Relaxed structures: Ru3Ir on amorphous Al2O3

The learned potential PET-MAD made the oxide and the electrode by melting and quenching. DFT then relaxed the atoms toward forces of 0.1 eV/Å.

A periodic stack of oxide and electrode (Al58Ir22O87Ru67), relaxed in r2SCAN:
234
Lattice="10.5 0 0 0 10.5 0 0 0 26.5737" pbc="T T T"
O 7.827 8.559 0.099
Al 10.261 3.508 0.486
O 2.001 6.019 0.541
O 7.335 5.915 0.701
Al 0.382 6.485 0.796
O 9.381 2.057 1.204
O 1.538 3.31 1.178
O 4.308 4.675 1.249
O 4.807 1.811 1.254
O 2.817 9.6 1.32
O 6.973 0.244 1.482
Al 7.572 1.93 1.48
O 6.838 3.589 1.528
Al 5.212 10.437 1.458
Al 10.223 0.523 1.612
O 10.088 5.033 1.569
O 5.778 8.632 1.818
Al 7.564 9.054 1.8
Al 2.929 5.548 1.918
O 0.473 7.812 2.042
Al 5.166 3.365 2.149
O 1.175 1.089 2.37
Al 2.101 8.415 2.42
Al 7.417 5.931 2.474
O 3.316 7.168 2.597
O 9.113 9.916 2.582
O 8.193 7.555 2.702
Al 1.703 2.927 2.929
Al 2.715 0.42 3.014
Al 4.965 7.631 3.019
O 4.48 0.009 3.075
O 5.862 6.149 3.243
O 7.72 1.91 3.337
O 2.29 4.727 3.357
Al 9.888 4.711 3.353
Al 9.782 7.867 3.431
O 8.142 4.691 3.539
O 3.07 2.078 3.683
O 5.581 3.614 3.847
O 1.884 9.493 3.805
O 0.209 3.235 3.865
Al 8.306 0.388 3.986
O 10.229 6.237 4.082
Al 7.372 3.29 4.491
O 4.834 8.403 4.584
Al 5.233 10.113 4.628
O 6.973 10.101 4.717
Al 5.627 5.191 4.824
O 9.771 0.417 4.914
Al 2.49 5.19 5.126
O 10.143 8.424 5.125
Al 10.39 2.08 5.276
O 4.066 5.938 5.29
Al 0.84 9.923 5.305
O 1.432 1.211 5.432
O 8.767 2.781 5.522
Al 3.054 1.919 5.602
O 4.094 0.37 5.739
Al 10.304 6.711 5.844
O 2.75 3.646 5.883
O 6.411 6.58 5.905
O 6.619 4.166 5.967
Al 4.88 7.374 6.02
O 1.42 6.14 6.161
O 9.055 5.757 6.631
O 1.817 9.394 6.68
Ru 8.512 9.626 6.845
Al 7.314 5.56 7.046
Al 3.476 9.814 7.173
O 4.496 8.398 7.317
Ru 9.151 2.86 7.472
Ru 7.086 1.077 7.57
Ru 5.307 3.19 7.903
Ru 2.769 4.168 7.935
Ru 0.898 2.449 8.269
Ru 3.364 1.592 8.372
Ru 1.119 6.402 8.457
Ru 9.388 0.645 8.632
Ru 1.335 10.331 8.582
Ru 9.453 4.969 8.658
Ru 9.804 8.586 8.931
Ru 7.284 9.493 8.979
Ir 7.435 3.009 9.293
Ir 7.773 6.872 9.325
Ru 5.28 7.869 9.395
Ru 5.595 1.171 9.519
Ru 5.846 5.175 9.567
Ir 3.35 6.045 9.729
Ru 1.292 4.36 10.026
Ru 3.6 10.023 10.016
Ru 3.835 3.457 10.076
Ru 1.66 8.156 10.266
Ir 9.833 2.755 10.441
Ru 1.884 1.603 10.483
Ru 10.191 6.495 10.634
Ir 10.451 10.338 10.842
Ir 7.885 0.869 10.901
Ru 8.086 4.854 11.076
Ir 8.404 8.689 11.225
Ru 5.821 9.665 11.317
Ru 6.117 3.062 11.52
Ru 6.38 6.99 11.576
Ru 3.912 7.911 11.651
Ir 4.143 1.326 11.873
Ru 4.465 5.181 11.983
Ru 1.916 6.171 12.052
Ir 2.243 10.01 12.194
Ru 2.414 3.543 12.389
Ru 10.386 4.464 12.441
Ir 0.274 8.272 12.579
Ir 0.436 1.81 12.711
Ru 8.405 2.738 12.761
Ir 8.727 6.6 12.991
Ru 8.973 10.489 13.141
Ru 6.432 0.987 13.172
Ru 6.749 4.85 13.295
Ir 6.986 8.759 13.515
Ru 4.482 9.683 13.615
Ru 4.767 3.106 13.718
Ru 5.017 7.045 13.875
Ru 2.518 7.939 13.97
Ru 2.686 1.458 14.16
Ir 3.021 5.301 14.257
Ru 0.5 6.221 14.388
Ru 0.694 10.229 14.525
Ru 1 3.553 14.651
Ru 8.99 4.57 14.752
Ru 9.304 8.446 14.832
Ir 9.525 1.846 15.035
Ru 7.016 2.814 15.089
Ru 7.256 6.682 15.267
Ir 7.533 0.112 15.45
Ir 5.009 1.08 15.553
Ru 5.211 5.054 15.69
Ru 5.525 8.89 15.907
Ir 3.011 9.925 15.908
Ru 3.247 3.294 16.068
Ir 1.074 8.141 16.201
Ir 3.587 7.135 16.339
Ru 1.325 1.522 16.371
Ru 1.595 5.328 16.715
Ru 9.844 10.224 16.706
Ir 9.58 6.284 16.775
Ru 10.065 3.644 16.949
Ru 7.519 4.628 16.883
Ir 7.843 8.527 17.06
Ru 8.062 1.986 17.229
Ru 5.586 2.917 17.338
Ru 5.902 6.802 17.424
Ru 6.14 0.197 17.706
Ru 3.568 1.182 17.774
Ru 3.943 5.025 17.839
Ru 4.056 8.998 18.119
Ru 1.594 9.813 18.081
Ru 1.909 3.279 18.181
Ru 2.027 7.189 18.417
Ru 10.132 8.264 18.366
Ru 0.258 5.098 18.97
Al 8.326 3.948 19.132
Al 7.803 8.517 19.538
O 3.375 2.774 19.764
Al 5.15 3.487 19.884
O 8.606 2.344 19.972
O 6.928 10.131 20.015
O 6.978 4.522 20.127
O 0.611 3.429 20.264
O 4.267 8.91 20.343
O 6.507 7.542 20.361
O 9.41 8.354 20.375
O 1.749 7.342 20.485
Al 7.372 1.25 20.631
O 4.557 5.077 20.771
Al 6.141 5.88 20.8
O 1.025 1.169 21.04
O 5.879 2.147 21.02
O 10.095 5.671 20.998
Al 9.964 2.003 21.119
Al 2.165 2.777 21.051
Al 0.113 7.317 21.137
Al 5.808 9.255 21.129
Al 3.09 8.074 21.299
O 8.653 0.743 21.865
O 2.134 4.323 22.119
Al 0.353 4.552 22.122
Al 1.946 0.471 22.313
O 3.124 1.736 22.295
O 7.38 8.76 22.334
O 2.218 9.262 22.27
O 5.254 10.441 22.408
Al 4.872 1.865 22.512
Al 3.683 5.108 22.546
O 10.177 2.975 22.582
O 6.47 5.88 22.618
O 3.726 7.005 22.557
O 4.851 3.699 22.913
O 0.349 7.441 22.971
Al 8.463 9.964 23.072
Al 6.8 7.458 23.311
Al 6.337 4.334 23.555
O 7.671 3.219 23.67
Al 1.169 8.895 23.693
O 1.032 0.211 23.802
O 10.076 5.08 23.751
O 5.455 8.346 24.115
Al 5.6 10.152 24.147
O 5.456 1.533 24.25
Al 9.49 3.395 24.224
Al 9.719 6.701 24.247
O 9.632 9.124 24.167
O 3.557 5.547 24.432
Al 3.942 7.31 24.448
O 7.335 10.425 24.37
Al 7.496 1.684 24.616
O 7.885 6.949 24.606
O 9.26 1.582 24.685
O 2.598 8.616 24.936
Al 0.351 1.025 25.219
O 6.074 4.594 25.307
O 0.647 2.899 25.476
O 3.824 3.186 25.773
O 8.954 4.044 25.939
Al 4.397 5.011 25.917
O 10.206 7.273 25.915
Al 9.357 8.898 25.887
O 2.112 0.94 25.993
Al 5.069 1.895 26.003
O 4.994 6.839 26.015
Al 6.773 7.148 26.148
O 4.722 10.425 26.071
O 6.904 2.154 26.218
Al 2.96 9.91 26.169
Al 2.242 2.684 26.255
Al 7.312 4.243 26.516
O 10.284 10.263 26.555

A periodic stack of oxide and electrode (Al58Ir22O87Ru67), relaxed in r2SCAN:
234
Lattice="10.5 0 0 0 10.5 0 0 0 27.8186" pbc="T T T"
O 7.212 8.4 0.025
Al 0.844 0.225 0.14
Al 9.046 8.6 0.068
O 6.492 3.308 0.226
O 9.262 4.57 0.337
O 3.832 4.084 0.371
Al 3.125 5.79 0.381
O 6.571 5.784 0.494
O 4.415 1.164 0.556
Al 6.17 1.612 0.592
Al 3.227 2.467 0.819
O 2.196 9.715 0.939
Al 3.984 9.907 0.883
Al 7.611 4.467 1.073
O 1.464 5.851 1.121
Al 1.506 7.873 1.151
Al 6.066 7.436 1.253
O 10.226 8.153 1.388
O 4.36 6.608 1.548
Al 10.449 5.134 1.556
O 0.162 0.909 1.753
O 5.369 9.286 1.833
O 6.589 1.274 2.264
O 2.75 2.294 2.531
O 8.455 9.582 2.518
O 0.549 3.89 2.647
O 9.35 6.081 2.566
Al 0.962 2.179 2.701
O 7.75 3.956 2.739
O 7.061 7.395 2.696
O 2.3 7.725 2.773
Al 6.723 10.028 2.825
Al 8.903 7.842 2.918
Al 9.691 0.249 3.245
Al 3.637 6.499 3.184
Al 7.057 2.519 3.61
O 3.061 4.873 3.6
Al 8.431 5.281 3.921
O 8.335 1.209 4.054
O 0.394 1.367 4.141
Al 3.448 3.085 4.075
O 5.264 2.825 4.164
Al 1.183 4.784 4.238
Al 1.421 8.182 4.202
O 0.006 9.259 4.196
O 6.451 9.356 4.421
O 4.631 7.249 4.47
Al 6.555 7.433 4.491
O 6.771 5.591 4.682
O 8.58 7.298 4.668
O 9.891 4.716 4.806
O 1.368 6.518 4.876
O 1.847 3.312 5.05
O 7.59 3.173 5.314
O 2.473 9.038 5.317
O 3.648 1.537 5.559
Al 0.843 2.005 5.714
Al 8.31 1.542 5.859
Al 5.254 2.222 5.929
Al 3.841 7.999 5.861
Al 6.759 4.541 6.104
Al 0.002 9.633 6.065
O 6.538 1 6.198
Al 6.367 9.702 6.177
Al 3.035 0.07 6.359
O 6.769 7.863 6.372
O 4.579 9.515 6.434
O 8.982 10.417 6.4
O 1.23 0.435 6.476
O 9.82 2.53 6.491
Al 9.659 4.318 6.524
Al 8.505 7.24 6.525
O 10.475 7.932 6.649
Al 1.284 6.663 6.721
O 8.223 5.387 6.84
O 5.461 3.692 6.875
O 3.015 6.983 7.016
O 0.652 5.074 7.101
Ru 7.061 8.781 8.527
Ru 9.17 10.293 8.641
Ru 4.452 9.873 8.674
Ru 1.973 0.475 8.909
Ru 6.675 0.801 8.881
Ru 8.746 2.443 8.852
Ru 9.392 7.534 8.916
Ru 3.652 7.277 9.004
Ru 0.537 5.031 9.161
Ru 8.511 5.055 9.213
Ru 4.299 2.034 9.28
Ru 6.413 3.403 9.323
Ir 1.501 2.789 9.598
Ir 0.471 9.158 10.002
Ir 5.399 5.66 10.132
Ru 1.55 6.914 10.138
Ir 7.516 7.064 10.48
Ru 5.404 8.357 10.535
Ir 10.196 1.068 10.662
Ru 3.44 4.129 10.725
Ir 2.982 9.338 10.666
Ru 7.626 9.783 10.727
Ru 5.173 0.351 10.894
Ru 9.866 3.608 10.861
Ru 7.698 1.903 11.036
Ru 2.905 1.6 11.33
Ru 9.753 6.296 11.255
Ru 7.34 4.489 11.487
Ir 3.593 6.888 11.676
Ru 5.322 2.666 11.914
Ir 1.388 4.995 12.061
Ru 9.531 8.922 12.092
Ru 1.235 10.36 12.545
Ru 7.042 8.196 12.745
Ru 5.098 5.172 12.775
Ir 1.177 7.524 12.773
Ru 4.54 9.136 12.779
Ir 0.713 2.473 12.881
Ir 6.576 0.341 13.196
Ir 9.208 0.801 13.204
Ir 3.172 3.469 13.223
Ru 9.443 4.526 13.187
Ru 7.525 2.821 13.5
Ru 3.554 0.861 13.671
Ru 9.166 7.055 13.706
Ir 7.238 5.476 14.015
Ru 3.092 6.119 14.098
Ru 2.616 8.962 14.422
Ru 5.393 7.43 14.542
Ru 10.457 9.098 14.546
Ru 5.235 2.782 14.727
Ru 1.103 4.488 14.654
Ir 1.398 0.782 15.03
Ru 9.726 2.693 15.092
Ir 7.481 9.098 15.199
Ru 5.019 9.928 15.154
Ru 1.021 6.942 15.418
Ru 5.228 5.195 15.583
Ru 3.156 3.939 15.849
Ru 9.504 5.224 15.755
Ru 9.296 0.348 15.907
Ru 6.83 1.078 15.871
Ir 7.372 3.705 16.046
Ru 3.598 1.471 16.245
Ru 7.337 6.44 16.512
Ru 3.301 6.754 16.61
Ru 9.343 8.118 16.757
Ru 3.087 9.405 16.859
Ru 1.085 2.236 17.086
Ir 5.604 8.265 17.052
Ir 1.136 4.957 17.271
Ru 0.715 9.925 17.258
Ru 5.325 3.505 17.645
Ru 9.395 3.538 17.684
Ru 7.709 9.969 17.831
Ir 5.16 0.225 17.889
Ru 7.316 1.967 18.147
Ir 1.163 7.451 18.073
Ru 5.24 6.016 18.232
Ru 9.406 6.038 18.207
Ru 2.982 3.314 18.327
Ru 9.693 1.132 18.398
Ru 2.722 0.831 18.569
Ir 7.32 4.728 18.829
Ru 7.41 7.561 18.769
Ru 3.778 8.086 18.82
Ru 2.809 5.644 19.064
Ru 9.838 8.911 19.111
Ru 4.907 2.108 19.544
Al 10.418 0.607 20.771
O 3.781 8.362 20.835
O 6.918 7.435 20.858
O 0.584 2.17 20.957
O 2.252 5.251 21.029
Al 6.368 4.627 21.116
O 0.751 9.476 21.104
O 5.782 2.865 21.245
Al 5.245 7.527 21.447
O 4.923 5.681 21.586
Al 0.84 6.146 21.647
O 9.838 7.151 21.677
Al 2.336 8.935 21.658
Al 8.095 6.917 22.053
O 9.4 0.165 22.154
Al 3.514 4.635 22.231
Al 0.674 3.04 22.44
O 1.854 7.407 22.416
Al 9.871 8.957 22.445
O 6.976 0.586 22.694
O 2.447 3.177 22.72
O 7.417 5.351 22.666
O 5.486 8.671 22.794
Al 5.945 2.028 22.889
O 0.364 4.873 22.851
O 8.255 8.339 23.129
O 2.735 9.882 23.134
Al 8.608 1.344 23.374
O 4.765 3.563 23.404
O 10.048 2.363 23.569
Al 7.092 9.587 23.629
O 4.606 1.014 23.713
O 7.374 2.764 23.727
O 3.376 5.596 23.828
Al 3.411 2.3 23.924
Al 4.448 9.64 23.855
Al 2.446 7.034 23.989
O 0.292 9.125 23.967
Al 7.439 4.422 24.241
Al 1.537 10.298 24.462
Al 0.124 5.168 24.571
O 8.371 0.149 24.775
O 1.983 1.453 24.758
O 3.472 8.207 24.82
Al 4.421 4.615 24.859
O 0.975 6.707 24.921
O 5.942 9.461 25.042
O 8.937 4.872 25.13
O 3.416 3.305 25.529
O 6.092 4.635 25.512
Al 0.27 8.288 25.557
O 0.708 4.056 25.9
Al 1.829 2.692 26.013
O 1.262 9.728 26.164
Al 8.546 0.732 26.41
Al 9.521 3.893 26.529
Al 3.752 7.726 26.458
O 9.54 7.686 26.529
O 9.108 2.293 26.629
O 4.258 5.97 26.607
Al 6.261 9.457 26.748
O 6.899 0.549 27.202
Al 5.523 4.724 27.302
O 4.613 9.019 27.258
O 2.439 7.408 27.513
O 9.588 10.257 27.484
O 1.807 1.903 27.62

A periodic stack of oxide and electrode (Al58Ir22O87Ru67), relaxed in r2SCAN:
234
Lattice="10.5 0 0 0 10.5 0 0 0 27.8895" pbc="T T T"
O 4.71 2.351 0.083
O 6.933 3.905 0.074
O 10.349 7.341 0.17
O 6.083 10.355 0.268
Al 5.249 4.053 0.384
Al 5.949 8.64 0.386
O 0.534 1.617 0.604
O 7.69 8.142 0.744
Al 0.74 3.397 0.777
Al 2.575 5.313 0.927
Al 5.866 1.299 1.118
O 0.717 9.486 1.231
O 4.466 8.399 1.282
Al 8.026 3.532 1.368
O 2.369 3.622 1.545
O 9.772 3.882 1.648
O 7.557 1.786 1.741
Al 0.5 7.791 1.926
Al 0.994 0.544 2.002
O 1.853 6.55 1.962
O 4.947 4.174 2.152
Al 7.869 7.771 2.503
O 4.907 1.501 2.621
Al 3.58 2.861 2.612
O 7.693 4.752 2.584
O 9.443 6.921 2.612
O 6.237 7.036 2.668
O 2.487 1.048 2.751
Al 8.331 0.677 2.923
Al 4.647 7.877 2.904
Al 6.076 5.267 3.002
O 10.105 0.658 3.065
Al 9.524 5.132 3.159
O 7.8 9.465 3.18
Al 3.904 0.403 3.612
O 0.76 4.999 3.819
Al 1.938 6.407 3.848
O 3.767 6.621 3.766
O 1.07 8.025 3.867
O 4.537 9.283 4.05
O 3.167 3.523 4.204
O 8.225 1.285 4.57
O 5.903 5.384 4.71
O 8.774 4.832 4.829
Al 10.181 0.867 4.871
O 0.132 2.584 4.96
O 7.756 7.473 5.005
Al 7.897 9.177 5.008
Al 1.506 3.825 5.119
O 3.855 1.132 5.189
Al 0.566 8.83 5.39
O 9.513 9.701 5.389
O 1.265 0.023 5.522
Al 7.438 5.84 5.49
Al 4.294 6.003 5.483
Al 4.077 2.889 5.645
O 2.391 5.855 5.617
Al 9.479 3.606 5.877
Al 5.002 9.162 5.862
O 6.6 10.1 5.865
Al 7.225 1.419 6.026
O 5.889 2.562 5.982
O 4.92 7.467 6.336
Al 2.586 0.79 6.471
O 2.401 2.698 6.457
O 0.377 4.518 6.549
O 4.405 4.508 6.511
O 0.565 7.627 6.671
O 8.59 2.389 6.846
O 3.723 9.845 6.908
O 7.214 4.996 7.007
Al 1.262 6.011 7.035
Al 5.866 3.832 7.284
Ru 2.117 3.548 8.489
Ru 4.817 0.098 8.62
Ru 9.574 3.195 8.707
Ru 4.863 7.461 8.701
Ru 0.237 7.972 8.744
Ru 2.795 8.991 8.688
Ir 4.432 2.536 9.072
Ru 7.403 4.814 9.053
Ru 2.352 1.084 9.152
Ru 4.343 5.236 9.245
Ru 7.015 2.029 9.332
Ru 7.594 7.383 9.401
Ru 1.704 5.827 9.61
Ir 9.629 5.694 9.781
Ru 6.709 9.79 9.836
Ru 9.18 9.418 9.959
Ru 10.185 1.313 10.316
Ru 1.138 9.719 10.407
Ru 0.685 3.606 10.701
Ru 5.86 3.799 10.791
Ir 3.165 7.536 10.812
Ru 3.652 10.109 10.847
Ru 3.101 3.799 10.932
Ir 8.454 3.418 10.981
Ru 5.752 7.649 11.015
Ru 5.45 1.343 11.236
Ru 0.344 7.442 11.27
Ru 7.539 5.752 11.498
Ru 7.952 0.878 11.571
Ru 1.899 1.49 11.717
Ru 8.297 8.095 11.848
Ir 4.567 5.613 12.058
Ru 6.128 9.66 12.369
Ru 10.176 5.147 12.47
Ru 10.054 9.985 12.541
Ru 2.077 6.102 12.649
Ir 10.04 2.342 12.776
Ir 2.055 9.073 12.754
Ru 4.266 2.825 13.075
Ru 1.718 3.652 13.248
Ru 6.586 3.998 13.165
Ru 4.002 0.328 13.447
Ir 6.43 7.219 13.524
Ir 6.515 1.426 13.73
Ir 3.962 7.611 13.69
Ru 10.011 7.518 13.791
Ru 8.007 9.347 14.042
Ru 1.302 0.89 14.128
Ru 8.284 5.626 14.119
Ru 9.182 0.852 14.6
Ir 3.712 5.082 14.654
Ru 8.197 3.16 14.976
Ru 0.079 5.119 14.972
Ru 5.563 9.302 15.016
Ir 1.865 6.966 15.131
Ru 2.904 9.456 15.25
Ir 2.926 2.553 15.307
Ir 5.447 3.215 15.4
Ir 0.3 9.37 15.397
Ru 6.151 5.646 15.554
Ru 0.259 2.688 15.662
Ru 7.831 7.607 15.737
Ir 7.191 0.64 16.234
Ru 4.511 0.702 16.344
Ru 4.373 7.426 16.347
Ru 1.935 4.571 16.606
Ru 1.754 0.696 16.732
Ir 8.54 5.162 16.715
Ir 10.223 7.092 16.658
Ru 9.681 0.461 17.158
Ru 8.637 2.689 17.497
Ru 4.532 4.874 17.458
Ru 2.168 7.119 17.65
Ir 5.962 9.281 17.631
Ir 5.968 2.434 17.809
Ru 6.542 6.755 17.765
Ru 3.274 9.425 17.886
Ir 3.292 2.56 17.985
Ru 0.726 9.112 18.031
Ir 8.555 8.669 18.059
Ru 0.685 2.769 18.178
Ru 6.942 4.455 18.549
Ru 7.619 0.532 18.728
Ru 2.309 4.977 18.892
Ru 4.377 7.066 18.905
Ru 4.704 0.642 19.003
Ru 9.622 4.521 19.088
Ru 1.907 0.752 19.209
Ru 10.387 6.735 19.189
Al 7.582 3.908 20.834
O 9.153 3.151 20.852
O 3.922 7.661 20.85
O 5.231 0.009 20.98
O 2.285 4.963 21.047
O 0.968 7.608 21.026
Al 2.48 6.681 21.183
O 1.109 2.205 21.523
Al 9.069 6.646 21.577
Al 4.217 9.22 21.608
O 2.608 10.086 21.635
Al 1.029 9.214 21.71
O 10.342 10.485 21.692
O 8.048 0.746 21.808
Al 9.804 1.797 21.784
O 7.688 5.459 21.789
Al 6.343 1.034 21.875
O 6.347 2.879 21.867
O 8.474 8.207 22.017
O 3.483 2.578 22.133
Al 1.97 3.65 22.057
Al 2.349 1.187 22.337
Al 8.847 9.795 22.446
Al 4.874 3.515 22.591
O 5.04 5.258 22.7
O 2.592 6.733 23.019
O 9.995 6.188 23.14
Al 6.768 5.511 23.272
O 4.574 8.661 23.26
O 5.718 0.651 23.495
O 9.801 2.365 23.497
O 0.894 8.816 23.455
Al 4.313 6.784 23.647
Al 0.974 7.07 23.704
O 1.901 3.849 23.835
O 1.684 0.992 23.935
O 6.145 6.84 24.213
O 9.205 10.095 24.18
O 4.879 3.264 24.406
O 7.887 4.64 24.361
Al 0.506 10.236 24.589
Al 8.694 3.045 24.683
Al 5.034 9.723 24.698
Al 5.774 1.79 24.835
Al 0.841 2.557 24.809
Al 9.495 5.606 24.853
Al 3.289 4.059 24.991
O 3.82 5.78 25.18
O 7.531 1.76 25.287
O 0.579 6.442 25.323
O 6.764 9.374 25.329
O 10.033 3.925 25.461
Al 8.187 0.007 25.56
Al 6.875 7.598 25.579
O 4.652 0.767 25.696
O 3.975 8.632 25.749
O 0.097 1.214 25.805
O 8.524 7.088 25.933
O 2.591 2.831 26.061
O 0.989 9.333 26.076
Al 4.121 6.792 26.658
Al 3.532 1.525 26.849
Al 2.593 9.072 26.756
Al 0.943 6.496 27.01
O 5.803 7.351 26.97
O 9.102 9.905 26.989
Al 0.427 0.193 27.262
O 2.496 7.321 27.258
O 2.541 0.213 27.427
Al 8.97 8.154 27.396
O 1.201 4.9 27.712
O 4.087 5.325 27.823

A periodic stack of oxide and electrode (Al58Ir22O87Ru67), relaxed in r2SCAN:
234
Lattice="10.5 0 0 0 10.5 0 0 0 28.4116" pbc="T T T"
O 1.792 1.47 0.008
O 8.029 9.637 0.066
O 7.241 1.837 0.206
Al 3.729 1.442 0.35
O 4.677 2.945 0.483
O 5.688 7.662 0.533
O 5.097 0.142 0.61
Al 9.234 5.296 0.584
Al 2.069 5.606 0.592
Al 4.495 8.999 0.723
Al 6.858 0.258 0.821
Al 9.696 9.744 0.872
O 8.688 3.66 1.123
O 0.415 5.199 1.08
O 8.218 6.554 1.066
Al 6.384 3.246 1.16
O 2.314 7.248 1.228
O 1.155 9.641 1.329
O 9.744 0.917 1.36
Al 1.194 1.139 1.691
Al 6.638 6.54 1.665
O 5.798 4.957 1.872
O 2.99 1.558 2.089
O 2.566 4.74 2.183
Al 9.021 2.249 2.373
O 9.483 8.853 2.409
O 3.977 9.084 2.407
O 0.402 2.664 2.545
O 6.761 10.006 2.56
O 7.121 2.38 2.729
Al 0.838 4.371 2.667
Al 4.241 4.914 2.745
Al 2.982 7.675 2.795
Al 0.607 9.271 3.014
O 4.226 6.574 3.344
O 6.874 7.343 3.253
Al 7.928 8.805 3.252
O 1.09 0.345 3.514
Al 5.146 9.925 3.516
Al 3.508 2.234 3.624
O 1.556 7.997 3.758
O 4.853 1.113 3.967
O 4.459 3.736 4.002
O 10.304 4.839 3.959
O 9.277 1.564 4.164
Al 6.473 1.857 4.335
Al 0.578 1.767 4.399
Al 5.523 7.197 4.438
O 2.052 2.852 4.498
O 5.159 8.812 4.82
O 8.574 9.23 4.791
O 2.232 5.829 5.366
Al 1.387 7.33 5.429
O 6.964 0.612 5.537
O 6.54 3.134 5.503
Al 8.738 0.583 5.638
Al 9.865 5.212 5.582
O 5.755 5.907 5.575
O 10.133 7.014 5.709
Al 2.192 4.146 5.779
Al 5.176 4.201 5.805
O 0.753 1.304 6.183
Al 9.003 8.334 6.248
O 1.73 8.804 6.333
O 8.354 4.943 6.444
O 0.528 4.076 6.537
O 3.68 3.634 6.572
O 8.892 2.151 6.698
O 9.632 9.93 6.823
O 7.575 7.58 6.946
Al 7.581 3.344 7.004
Al 6.918 5.951 7.018
Al 0.932 10.243 7.113
Ru 6.133 0.125 7.424
Al 10.488 2.496 7.444
O 6.115 4.412 7.531
Ru 2.697 7.97 8.07
Ru 4.031 2.366 8.231
Ru 5.465 8.377 8.223
Ru 0.736 5.38 8.389
Ru 3.884 10.356 8.511
Ru 0.113 7.741 8.63
Ru 3.969 6.005 8.963
Ru 7.956 10.367 9.035
Ru 1.911 1.674 9.147
Ru 7.992 7.734 9.104
Ir 8.075 2.627 9.437
Ru 1.46 9.652 9.562
Ir 5.557 3.783 9.702
Ru 5.815 1.123 9.839
Ru 0.015 3.472 9.944
Ru 2.604 4.071 9.851
Ru 6.026 6.407 10.086
Ru 9.963 1.016 10.22
Ru 1.914 6.586 10.222
Ru 3.72 8.419 10.311
Ru 9.863 6.133 10.381
Ru 6.215 9.036 10.463
Ru 9.71 9.042 10.598
Ru 7.853 4.824 10.754
Ru 3.368 0.419 10.903
Ru 7.874 0.065 11.56
Ru 1.571 2.16 11.675
Ru 6.966 2.631 11.742
Ir 4.178 2.753 11.665
Ru 3.574 5.409 11.775
Ir 7.939 7.465 11.823
Ir 1.015 4.723 12.036
Ru 1.287 9.975 12.09
Ru 9.503 2.749 12.341
Ru 5.31 7.38 12.285
Ru 5.888 4.81 12.425
Ir 0.283 7.517 12.379
Ir 5.414 0.212 12.466
Ru 2.734 7.708 12.541
Ir 9.18 5.416 12.969
Ru 9.478 9.802 13.195
Ir 3.1 1.062 13.64
Ru 0.481 1.153 13.841
Ir 7.73 1.178 13.839
Ru 2.835 3.823 13.765
Ir 5.421 2.605 13.939
Ru 6.83 8.982 13.881
Ru 7.756 3.731 14.249
Ir 6.901 6.339 14.22
Ru 4.095 8.92 14.216
Ir 4.106 6.169 14.271
Ru 0.243 3.753 14.389
Ru 9.085 7.697 14.376
Ir 1.344 6.109 14.499
Ir 1.401 8.858 14.477
Ru 5.559 0.196 15.282
Ru 5.598 4.566 15.717
Ir 9.355 2.018 15.832
Ru 9.205 5.407 15.786
Ir 8.283 10.029 15.805
Ru 1.555 2.14 15.872
Ru 5.572 7.846 16.02
Ir 4.072 2.444 16.118
Ru 3.041 10.405 16.072
Ru 6.765 2.303 16.249
Ir 2.88 7.419 16.18
Ru 2.833 4.739 16.27
Ru 0.338 10.347 16.381
Ru 0.302 7.636 16.591
Ru 8.136 7.606 16.709
Ru 0.551 4.267 17.267
Ir 7.036 5.494 17.58
Ru 6.436 9.821 17.636
Ir 8.583 3.544 17.825
Ru 4.508 5.967 17.843
Ru 4.52 0.787 17.935
Ru 8.216 1.013 18.015
Ru 0.2 1.862 18.035
Ru 5.395 3.542 18.013
Ir 3.907 8.691 18.089
Ru 9.294 9.233 18.146
Ru 1.864 6.142 18.229
Ru 9.518 6.121 18.241
Ru 2.568 2.651 18.267
Ru 2.061 0.064 18.371
Ru 6.249 7.648 18.553
Ru 1.022 8.488 18.942
Ru 3.351 4.4 19.442
O 9.267 5.622 20.249
O 0.706 8.189 21.091
Al 9.97 4.339 21.217
Al 9.962 6.946 21.176
O 3.628 3.885 21.38
O 0.359 2.82 21.497
Al 2.188 2.773 21.912
O 0.439 5.598 22.046
O 8.607 7.776 22.043
O 8.759 0.563 22.097
O 2.47 1.095 22.107
O 6.385 5.807 22.106
O 8.598 3.676 22.246
Al 4.797 4.915 22.313
Al 9.485 2.062 22.459
Al 1.3 8.599 22.671
Al 8.835 9.47 22.712
O 3.577 6.099 22.867
O 2.939 9.116 22.956
Al 7.33 4.604 23.05
Al 7.128 7.245 23.098
Al 1.861 5.538 23.163
Al 3.384 0.4 23.381
O 2 3.785 23.398
O 5.787 3.778 23.433
O 10.474 9.436 23.492
O 5.503 7.78 23.717
O 1.45 7.174 23.831
Al 3.723 7.681 23.767
O 7.545 9.046 23.862
O 3.776 2.016 24.154
O 9.682 2.12 24.234
O 7.854 5.895 24.22
O 4.53 10.167 24.559
Al 5.381 2.536 24.729
Al 5.999 9.222 24.671
Al 2.87 3.475 24.982
O 6.827 1.612 25.05
O 10.325 5.06 25.18
Al 0.062 9.37 25.25
O 2.47 5.331 25.274
Al 8.492 1.316 25.396
Al 10.372 3.288 25.463
Al 0.965 6.461 25.522
O 3.425 7.88 25.518
O 10.046 7.63 25.625
Al 8.817 6.088 25.794
O 1.507 10.178 25.829
O 1.5 2.673 25.867
O 4.473 3.534 25.921
O 9.066 10.164 25.87
Al 3.855 9.586 26.263
O 5.673 8.986 26.431
Al 3.353 6.332 26.53
O 9.158 2.493 26.57
O 7.767 7.373 26.64
Al 1.946 1.156 26.714
O 5.12 6.077 26.703
O 3.671 0.82 26.916
Al 8.751 8.783 27.056
O 1.628 6.839 27.22
Al 6.096 7.417 27.179
O 8.969 4.997 27.269
Al 4.883 4.27 27.504
Al 8.155 3.27 27.794
O 6.608 4.132 27.901
O 3.296 5.065 27.911
O 10.328 8.77 27.914
O 3.245 8.93 27.899
Al 1.577 8.372 28.37
